Relaxed structures: AuMg on amorphous SiO2

The learned potential PET-MAD made the oxide and the electrode by melting and quenching. DFT then relaxed the atoms toward forces of 0.1 eV/Å.

A periodic stack of oxide and electrode (Au30Mg30O68Si34), relaxed in r2SCAN:
162
Lattice="10.5 0 0 0 10.5 0 0 0 24.7554" pbc="T T T"
O 8.937 3.227 0.312
Si 6.455 5.197 0.413
Si 3.685 6.33 0.52
O 5.334 9.845 0.526
O 7.959 10.069 0.575
O 2.964 4.88 0.724
Si 4.021 0.287 0.815
O 5.239 6.149 0.812
Si 0.07 7.335 0.814
O 0.605 5.82 1.002
O 8.96 7.311 0.951
O 0.924 3.194 1.153
O 2.785 9.872 1.271
Si 9.912 2.713 1.494
Si 1.576 4.642 1.526
O 3.101 7.316 1.634
O 9.854 1.097 1.65
O 7.461 5.267 1.678
O 0.729 8.351 1.874
Si 8.54 0.179 1.972
O 4.235 1.381 1.989
Si 8.244 6.58 2.218
Si 2.297 8.612 2.157
O 7.414 1.241 2.492
O 9.35 3.474 2.801
O 1.768 4.596 3.145
O 7.257 7.54 3.054
O 8.828 9.579 3.109
O 5.728 3.189 3.231
O 9.515 6.24 3.179
Si 4.485 2.094 3.408
Si 6.849 2.079 3.735
O 2.513 8.825 3.718
O 3.1 2.533 4.094
Si 7.79 8.703 4.128
O 5.558 1.169 4.367
Si 9.383 3.407 4.415
Si 1.89 3.61 4.433
O 8.056 2.472 4.749
O 0.415 2.898 4.72
Si 9.647 6.291 4.789
O 3.246 6.506 4.965
Si 3.247 8.157 5.022
O 9.054 4.801 5.192
O 8.789 7.65 5.2
O 4.603 8.875 5.278
O 0.605 6.333 5.406
Mg 5.946 10.08 5.616
O 2.281 4.341 5.828
Si 2.096 6.21 6.141
O 2.229 8.146 6.328
Mg 8.383 8.472 7.037
Mg 2.851 3.405 7.577
Au 7.482 0.616 7.656
Au 4.308 0.848 7.983
Mg 6.12 2.952 7.996
Mg 2.844 8.698 8.079
Au 5.862 8.781 8.256
Au 2.073 5.89 8.587
Au 7.482 6.555 8.745
Au 4.846 5.127 8.752
Mg 9.762 5.144 8.79
Au 0.075 7.99 8.779
Mg 9.55 10.423 9.181
Au 0.854 3.145 9.523
Au 8.348 2.551 9.631
Mg 2.378 0.946 9.844
Mg 6.364 0.544 10.083
Au 4.018 9.353 10.502
Mg 6.761 4.582 10.603
Mg 3.147 4.083 10.68
Mg 6.366 7.881 10.834
Mg 9.224 7.379 11.04
Mg 1.716 7.921 10.95
Au 4.026 6.597 11.211
Au 0.021 1.132 11.312
Au 4.346 1.53 11.696
Au 8.181 9.797 11.711
Mg 9.451 3.74 11.835
Au 7.023 2.3 12.444
Au 2.057 2.559 12.78
Au 5.026 4.362 12.847
Au 7.672 6.011 12.752
Mg 5.727 10.048 12.786
Au 0.062 9.004 13.012
Mg 2.529 10.299 13.046
Au 2.259 7.479 13.675
Mg 9.442 1.04 13.805
Mg 5.038 6.797 13.929
Mg 10.082 6.337 14.135
Au 10.486 3.521 14.245
Mg 2.588 4.86 14.165
Mg 4.525 2.093 14.339
Mg 8.024 8.624 14.265
Mg 7.847 3.611 14.787
Au 7.031 0.797 14.918
Au 5.314 9.085 15.254
Au 7.326 6.285 15.534
Au 5.433 4.19 15.836
Mg 0.95 9.129 15.765
Au 3.163 0.345 15.953
Mg 1.603 2.473 16.201
Au 3.261 7.515 16.293
Au 10.426 4.86 16.566
Au 9.446 7.634 16.681
Au 2.942 4.802 16.883
Mg 7.559 9.844 17.132
Mg 5.536 1.849 17.215
Mg 5.426 6.319 17.535
Mg 1.227 6.679 17.938
O 6.991 0.974 18.257
O 9.293 1.885 19.079
O 1.682 1.931 19.273
Si 6.724 8.609 19.295
O 6.086 7.01 19.397
Si 7.726 1.624 19.521
O 4.424 2.455 19.634
Si 0.154 2.062 19.913
O 6.958 3.023 19.887
O 1.283 5.96 19.875
Si 2.95 2.205 20.296
O 5.731 9.556 20.342
O 5.185 4.882 20.484
Si 5.519 3.299 20.559
O 0.063 3.577 20.553
O 7.895 8.653 20.55
Si 6.051 6.206 20.834
O 7.665 0.772 20.925
Si 1.283 4.573 20.88
O 0.178 0.874 20.988
O 2.601 3.658 20.956
O 3.001 7.438 21.224
O 7.51 5.708 21.31
Si 1.506 6.904 21.252
Si 7.029 9.817 21.33
O 3.144 1.09 21.442
O 0.487 8.105 21.495
O 5.41 7.16 21.979
O 5.335 2.825 22.11
O 1.303 5.564 22.181
Si 3.987 7.761 22.472
Si 0.092 0.653 22.571
Si 8.267 5.909 22.732
O 3.847 9.353 22.723
Si 3.063 0.268 22.838
O 7.733 3.015 22.773
O 8.82 7.398 22.764
Si 10.074 8.359 22.828
O 6.782 9.643 22.928
O 9.592 9.911 22.86
O 9.447 4.806 22.986
O 1.489 0.103 23.141
O 10.212 2.111 23.162
Si 6.284 2.755 23.432
Si 9.146 3.287 23.475
O 3.502 6.953 23.785
O 7.177 5.826 23.886
O 0.458 7.917 24.103
O 3.655 1.019 24.151
O 6.381 1.353 24.164
Si 6.644 10.296 24.414
O 5.899 3.772 24.632

A periodic stack of oxide and electrode (Au30Mg30O68Si34), relaxed in r2SCAN:
162
Lattice="10.5 0 0 0 10.5 0 0 0 26.4116" pbc="T T T"
Si 7.454 9.254 0.066
O 2.413 7.581 0.182
O 7.093 7.72 0.453
O 5.457 5.57 0.639
Si 3.495 8.673 0.692
Si 5.203 4.019 1.027
O 9.346 4.1 1.137
O 6.68 3.356 1.174
Si 0.264 4.899 1.273
Si 5.989 6.935 1.336
O 4.716 7.928 1.447
O 7.291 10.216 1.355
O 1.555 3.966 1.569
O 2.859 9.69 1.759
Si 8.115 3.399 1.945
O 8.564 1.879 2.231
O 2.635 1.756 2.334
O 4.204 3.928 2.313
Si 2.688 3.352 2.546
O 0.081 5.919 2.512
Si 8.043 0.4 2.604
O 6.7 6.54 2.743
Si 2.663 0.26 2.933
O 9.291 9.966 3.001
O 7.815 4.184 3.335
O 1.29 10.401 3.684
O 7.011 0.527 3.849
Si 7.395 5.641 3.907
O 3.867 0.222 4.029
Si 10.359 6.466 4.013
O 0.247 8.02 4.006
Si 10.46 9.586 4.048
O 2.338 3.744 4.072
O 8.788 6.301 4.437
O 4.801 7.635 4.756
O 0.913 5.752 5.024
O 6.27 5.449 5.086
O 0.058 2.046 5.231
Si 2.128 4.73 5.334
Si 6.821 0.463 5.446
Si 3.928 0.547 5.616
Si 4.953 6.236 5.622
O 9.977 9.975 5.551
O 3.568 5.419 5.662
O 5.423 1.276 5.871
O 6.561 9.411 5.878
O 2.647 1.418 6.01
Si 9.714 0.953 6.148
Si 5.183 8.569 6.055
O 8.104 1.16 6.169
Si 1.275 2.195 6.361
O 3.999 9.617 6.394
O 1.626 3.761 6.558
O 5.295 7.186 7.01
O 0.287 1.3 7.418
Mg 5.652 2.304 7.956
Mg 0.038 5.217 8.854
Au 3.371 1.582 9.193
Mg 5.499 6.873 9.19
Au 4.647 4.263 9.414
Mg 0.415 0.856 9.488
Au 7.654 1.479 9.517
Au 2.506 6.056 9.544
Mg 7.412 4.212 9.64
Au 8.885 9.533 9.721
Mg 5.477 10.312 9.724
Mg 0.709 8.006 9.853
Au 8.647 6.616 10.062
Au 9.796 3.124 10.363
Mg 2.022 3.48 10.556
Au 3.703 8.105 11.122
Au 6.678 8.475 11.132
Mg 2.785 0.138 11.316
Mg 5.446 2.613 11.408
Au 6.43 5.722 11.795
Au 0.406 9.703 11.909
Mg 10.079 5.12 11.985
Mg 3.755 5.47 11.989
Mg 8.604 0.793 12.285
Au 0.837 1.852 12.407
Au 5.12 0.178 12.5
Au 7.854 3.424 12.522
Mg 8.995 7.878 12.535
Mg 1.719 7.622 13.063
Mg 5.292 7.723 13.351
Au 1.828 4.236 13.592
Mg 3.404 2.029 13.665
Au 5.16 4.151 13.943
Au 7.286 9.517 13.863
Mg 6.454 1.792 14.367
Mg 7.572 5.529 14.384
Au 10.212 6.151 14.383
Mg 9.862 3.115 14.469
Mg 0.783 10.468 14.534
Au 3.42 6.267 14.723
Au 8.809 0.662 15.492
Mg 9.107 8.355 15.631
Au 1.342 7.996 15.83
Au 4.068 0.673 15.933
Au 6.516 7.654 15.87
Au 1.717 2.273 16.031
Mg 3.911 8.502 16.067
Mg 4.173 3.44 16.442
Mg 1.366 5.034 16.41
Au 9.119 4.683 16.679
Au 6.214 5.093 16.808
Au 7.151 2.537 16.88
Mg 6.453 10.265 16.891
Au 0.19 10.073 17.302
Mg 9.88 2.196 17.494
Au 3.617 6.023 17.668
Mg 2.824 10.466 18.141
Mg 7.221 7.149 18.354
Au 4.843 8.59 18.525
O 8.985 7.079 19.03
Si 0.433 9.583 19.56
Mg 2.858 7.407 19.857
O 1.809 0.17 20.068
O 0.853 2.736 20.087
Si 9.955 6.872 20.236
O 0.759 7.972 20.171
O 0.255 5.431 20.328
O 9.792 9.953 20.699
Si 1.594 1.533 20.944
Si 0.218 3.965 20.984
O 9.212 3.504 21.279
O 2.905 2.275 21.588
O 9.078 6.987 21.638
O 6.681 3.16 21.87
O 3.636 7.462 21.971
Si 9.801 0.174 22.132
O 6.528 7.915 22.093
O 0.63 1.111 22.194
O 8.468 1.084 22.208
Si 8.212 2.656 22.205
O 1.088 3.985 22.376
O 3.521 4.875 22.392
Si 2.625 3.521 22.613
Si 7.808 7.01 22.624
Si 5.052 8.035 22.742
O 7.112 5.592 22.926
Si 6.769 4.069 23.25
Si 3.473 6.277 23.193
O 4.803 9.514 23.317
O 9.818 9.692 23.392
O 8.152 3.304 23.732
O 4.826 6.87 23.909
O 8.361 7.602 24.028
O 2.98 3.023 24.112
O 5.497 3.848 24.188
O 2.268 6.266 24.258
Si 9.513 8.618 24.54
O 4.872 1.263 24.633
Si 4.428 2.794 24.801
Si 5.017 10.172 24.787
O 0.396 7.892 24.896
O 6.491 9.804 25.309
Si 1.428 6.85 25.537
O 3.949 9.553 25.824
O 8.961 9.307 25.901
O 0.605 5.691 26.311
O 4.348 3.194 26.35

A periodic stack of oxide and electrode (Au30Mg30O68Si34), relaxed in r2SCAN:
162
Lattice="10.5 0 0 0 10.5 0 0 0 27.5309" pbc="T T T"
O 7.869 8.133 0.473
Si 9.296 7.371 0.731
Si 6.42 8.606 1.01
O 2.714 0.007 1.064
O 10.165 8.512 1.433
Si 5.384 1.052 1.483
O 6.224 10.163 1.565
O 9.513 6.045 1.681
O 6.008 2.492 2.021
O 6.215 7.526 2.167
O 0.612 0.168 2.312
O 1.631 5.84 2.333
O 3.769 4.138 2.405
Si 2.218 0.467 2.576
O 4.103 1.341 2.591
Si 10.144 9.482 2.697
Si 0.082 5.451 2.775
Si 4.673 2.903 2.943
O 0.037 3.831 2.914
Si 3.011 5.433 3.101
O 8.684 10.077 3.168
O 1.823 1.922 3.291
O 4.098 6.621 3.268
Si 5.607 7.132 3.572
O 2.763 9.825 3.636
Si 0.459 2.603 3.904
O 0.213 8.69 3.987
O 9.577 1.788 4.213
O 10.186 6.011 4.245
O 6.513 6.022 4.349
Si 8.626 0.503 4.525
O 4.945 3.183 4.494
O 5.731 8.478 4.484
O 2.538 5.098 4.592
O 7.064 0.852 4.922
Si 3.047 9.796 5.236
O 4.206 0.472 5.354
O 1.007 3.086 5.363
Si 0.133 9.116 5.547
O 9.37 10.148 5.715
Si 5.729 0.743 5.89
Si 1.927 4.319 5.857
Si 10.053 6.179 5.851
O 1.555 9.847 5.929
Si 6.859 5.882 5.95
O 3.774 8.541 6.029
Si 4.892 3.474 6.112
Si 5.405 8.465 6.085
O 8.475 5.792 6.203
O 10.31 7.724 6.32
O 5.982 4.619 6.47
O 0.801 5.326 6.548
O 3.339 3.801 6.573
O 5.539 2.106 6.738
O 6.173 7.186 6.689
O 6.019 9.856 6.779
Mg 6.476 10.082 8.929
Mg 1.541 2.407 9.286
Mg 0.994 5.596 9.611
Au 1.739 8.128 9.566
Au 9.667 3.633 9.712
Au 4.261 1.57 9.758
Au 7.706 1.633 10.025
Mg 9.451 8.424 9.96
Au 4.167 9.348 10.059
Au 6.658 7.738 10.174
Mg 5.832 3.6 10.457
Au 3.05 4.098 10.66
Mg 8.344 5.711 10.694
Mg 4.062 6.662 10.667
Au 0.02 1.28 11.185
Au 8.399 10.017 11.804
Mg 5.776 0.733 11.881
Mg 1.096 9.424 11.875
Mg 2.566 1.555 12.113
Au 8.01 3.457 12.25
Au 10.327 6.937 12.168
Mg 0.336 4.114 12.313
Au 6.05 5.492 12.316
Mg 6.309 8.188 12.818
Au 3.686 9.544 12.812
Mg 3.893 4.046 13.213
Au 3.901 6.803 13.501
Mg 9.436 1.492 13.691
Mg 8.35 5.865 13.717
Mg 9.439 8.962 14.026
Au 1.657 8.094 14.234
Au 6.875 10.494 14.239
Au 4.386 1.451 14.276
Au 1.691 3.009 14.421
Au 1.277 0.285 14.544
Mg 6.803 2.905 14.55
Au 9.472 3.873 15.028
Mg 5.548 5.792 15.3
Mg 1.98 5.536 15.415
Au 7.378 7.898 15.448
Mg 4.503 8.9 15.377
Au 10.109 6.823 15.578
Au 8.791 0.297 16.312
Mg 3.577 2.913 16.422
Mg 5.935 0.946 16.67
Mg 0.647 1.901 16.734
Mg 0.564 9.281 16.737
Au 3.078 0.272 16.869
Mg 8.101 5.671 16.949
Au 6.105 3.641 17.113
Au 3.857 5.37 17.457
Au 2.783 7.903 17.501
Mg 8.472 2.623 17.588
Au 10.498 4.432 17.63
Au 5.803 7.463 17.674
Mg 7.975 9.098 18.222
Au 10.328 7.227 18.276
Mg 4.511 9.5 18.71
Mg 1.835 5.622 19.147
Mg 5.932 5.257 19.244
O 7.67 9.419 20.097
Si 0.079 8.393 20.272
O 0.163 10.06 20.476
O 1.605 8.053 20.904
O 6.888 7.026 20.965
O 2.598 5.713 21.238
Si 7.88 8.387 21.254
O 5.138 5.162 21.357
O 9.444 7.917 21.406
O 4.257 7.656 21.592
O 0.902 1.803 21.678
Si 5.58 6.714 21.842
Si 2.659 7.303 21.787
Si 0.377 0.273 21.888
O 3.138 3.228 21.866
Si 3.674 4.728 22.015
Si 1.763 2.764 22.639
O 7.359 8.835 22.758
O 9.624 0.16 22.981
O 1.368 9.962 22.968
O 0.95 4.108 23.107
O 5.969 6.748 23.404
O 2.337 7.283 23.374
O 3.8 5.182 23.567
O 2.171 2.007 24.006
Si 6.794 8.016 24.022
Si 0.142 9.939 24.079
Si 3.007 6.296 24.483
Si 0.628 4.621 24.635
O 9.928 5.71 24.572
O 10.299 8.47 24.646
O 5.746 8.901 24.888
O 7.948 7.417 24.972
Si 9.52 7.159 25.217
O 0.395 0.497 25.296
O 1.888 5.442 25.268
Si 1.299 1.85 25.372
O 0.434 3.244 25.511
O 3.86 7.169 25.533
Si 4.593 8.556 25.976
O 3.518 9.769 26.135
O 2.346 1.651 26.578
O 9.836 7.007 26.792
Si 3.301 0.5 27.183
O 5.301 8.363 27.41
O 4.766 1.154 27.525
